Relaxed structures: P63/mmc C(0001) on R-3c RhF3(0001)

8 cells of C(0001) on 2 of RhF3(0001), with [11-20] along [11-20]; the film is strained by −1.5% and −1.5% in the plane and +0.2% along its normal. The learned potential PET-MAD placed the film on the substrate, for up to three pairs of terminations. DFT then relaxed up to 6 Å on each side of the interface, with the rest of the substrate held and the rest of the film rigid, and the same atoms of each slab alone.

The interface (C64F60Rh20), relaxed in r2SCAN+rVV10:
144
Lattice="-2.4186 4.189 0 -7.2556 -4.189 0 0 0 48" pbc="T T F"
F -8.455 0.056 6.978
F -5.665 0.675 7.018
Rh -6.827 -0.967 7.179
F -7.96 -2.61 7.357
F -5.062 -1.779 7.401
F -3.355 2.965 7.379
F -3.136 -0.116 7.487
Rh -0.089 0.044 8.425
Rh -4.674 -0.177 8.493
F -6.4 -2.764 9.598
F -4.05 1.367 9.587
F -1.677 2.801 9.563
F -6.401 -0.036 9.684
F -1.582 -0.015 9.708
F -3.862 -1.394 9.787
Rh -7.231 1.384 10.781
Rh -2.435 1.405 10.751
F -5.629 -1.371 11.902
F -8.091 0 11.902
F -3.254 0 11.902
F -5.629 1.371 11.902
F -0.791 1.371 11.902
F -3.21 2.818 11.902
Rh -7.256 -1.396 13.031
Rh -2.419 -1.396 13.031
F -6.42 -2.793 14.159
F -4.046 -1.422 14.159
F -6.464 0.026 14.159
F -1.627 0.026 14.159
F -4.001 1.396 14.159
F -1.627 2.767 14.159
Rh -4.837 0 15.288
Rh 0 0 15.288
F -8.047 -2.767 16.416
F -5.673 -1.396 16.416
F -8.047 -0.025 16.416
F -3.21 -0.025 16.416
F -5.629 1.422 16.416
F -3.254 2.793 16.416
Rh -4.837 -2.793 17.545
Rh -2.418 1.396 17.545
F -6.464 -2.818 18.673
F -4.046 -1.371 18.673
F -6.42 0 18.673
F -1.583 0 18.673
F -4.046 1.371 18.673
F -1.627 2.818 18.673
Rh -7.256 -1.396 19.802
Rh -2.418 -1.396 19.802
F -5.629 -1.422 20.93
F -8.047 0.026 20.93
F -3.21 0.025 20.93
F -5.673 1.396 20.93
F -0.836 1.396 20.93
F -3.21 2.767 20.93
Rh -4.837 0 22.059
Rh 0 0 22.059
F -6.477 -2.778 23.199
F -8.844 -1.396 23.19
F -4.01 -1.398 23.184
F -6.467 -0.03 23.17
F -1.614 -0.01 23.206
F -4.015 1.416 23.175
Rh -7.256 1.383 24.303
Rh -2.412 1.408 24.341
F -5.632 -1.412 25.438
F -8.072 -0.031 25.407
F -5.607 1.378 25.375
F -3.24 0.01 25.463
F -0.828 1.376 25.527
F -3.211 2.824 25.461
Rh -7.247 -1.393 26.62
Rh -2.421 -1.398 26.576
F -6.422 0.055 27.645
F -4.033 -1.463 27.653
F -3.999 1.393 27.664
F -6.463 -2.625 27.802
F -8.728 -1.294 27.769
F -1.748 -0.16 27.84
Rh -4.825 0.013 28.874
C -7.204 -2.831 30.488
C -7.217 -1.442 30.521
C -8.415 -0.737 30.492
C -8.414 0.659 30.523
C -1.155 0.661 30.48
C -2.352 1.366 30.502
C -2.365 2.756 30.484
C -3.573 3.455 30.512
C -6.004 -0.742 30.614
C -3.564 0.665 30.602
C -7.22 1.355 30.612
C -4.786 1.372 30.65
C -4.773 2.767 30.61
C -4.789 -1.445 30.661
C -3.562 -0.739 30.66
C -6.005 0.67 30.653
C -8.322 -2.107 33.936
C -5.904 -2.108 33.947
C -7.114 -1.41 33.941
C -9.531 -0.013 33.936
C -7.113 -0.013 33.947
C -2.275 -0.013 33.948
C -8.323 0.685 33.942
C -1.067 0.685 33.938
C -3.485 2.082 33.948
C -2.276 2.78 33.938
C -4.695 -1.41 33.958
C -4.695 -0.013 33.96
C -5.905 0.686 33.958
C -3.485 0.685 33.953
C -5.903 2.082 33.961
C -4.694 2.78 33.955
C -7.19 -2.853 37.313
C -8.399 -2.155 37.313
C -5.98 -2.155 37.313
C -8.399 -0.759 37.313
C -5.98 -0.759 37.313
C -3.562 -0.759 37.313
C -9.608 -0.06 37.313
C -7.19 -0.06 37.313
C -4.771 -0.061 37.313
C -2.353 -0.06 37.313
C -7.19 1.336 37.313
C -4.771 1.336 37.313
C -2.353 1.336 37.313
C -5.98 2.034 37.313
C -3.562 2.034 37.313
C -3.562 3.43 37.313
C -6.005 -2.173 40.843
C -7.214 -1.475 40.842
C -4.796 -1.475 40.842
C -7.214 -0.079 40.843
C -4.796 -0.079 40.843
C -2.377 -0.079 40.843
C -8.423 0.62 40.842
C -6.005 0.62 40.842
C -3.586 0.62 40.842
C -1.168 0.62 40.842
C -6.005 2.016 40.843
C -3.586 2.016 40.843
C -1.168 2.016 40.843
C -4.796 2.714 40.842
C -2.377 2.715 40.842
C -2.377 4.11 40.843

The strained slab of P63/mmc C(0001) alone (C64), relaxed in r2SCAN+rVV10:
64
Lattice="-2.4186 4.189 0 -7.2556 -4.189 0 0 0 24" pbc="T T F"
C -7.102 -2.808 6.822
C -7.101 -1.411 6.822
C -4.683 -1.411 6.82
C -8.311 -0.712 6.821
C -5.892 -0.712 6.82
C -3.474 -0.713 6.821
C -8.311 0.684 6.821
C -5.893 0.684 6.822
C -3.474 0.684 6.821
C -1.055 0.684 6.821
C -7.102 1.382 6.822
C -4.684 1.382 6.823
C -2.265 1.382 6.822
C -4.683 2.778 6.823
C -2.265 2.778 6.821
C -3.474 3.477 6.821
C -8.28 -2.095 10.277
C -5.862 -2.095 10.276
C -7.072 -1.397 10.277
C -4.653 -1.397 10.277
C -9.49 0 10.276
C -7.071 -0.001 10.276
C -4.652 0 10.276
C -2.234 -0.001 10.276
C -8.281 0.697 10.277
C -5.862 0.697 10.277
C -3.444 0.697 10.277
C -1.025 0.697 10.277
C -5.861 2.094 10.276
C -3.443 2.094 10.276
C -4.653 2.792 10.277
C -2.235 2.792 10.277
C -7.035 -2.777 13.736
C -8.244 -2.079 13.735
C -5.825 -2.079 13.735
C -8.244 -0.683 13.736
C -5.825 -0.683 13.736
C -3.407 -0.682 13.736
C -9.453 0.016 13.735
C -7.035 0.016 13.735
C -4.616 0.016 13.735
C -2.197 0.016 13.735
C -7.035 1.412 13.736
C -4.616 1.412 13.736
C -2.197 1.412 13.736
C -5.825 2.11 13.735
C -3.407 2.11 13.735
C -3.407 3.506 13.736
C -8.268 -2.097 17.265
C -5.85 -2.097 17.265
C -7.059 -1.398 17.264
C -4.641 -1.398 17.264
C -9.478 -0.002 17.265
C -7.059 -0.002 17.265
C -4.64 -0.002 17.265
C -2.222 -0.002 17.265
C -8.268 0.696 17.264
C -5.85 0.696 17.264
C -3.431 0.696 17.264
C -1.013 0.696 17.264
C -5.85 2.092 17.265
C -3.431 2.092 17.265
C -4.641 2.791 17.264
C -2.222 2.791 17.264
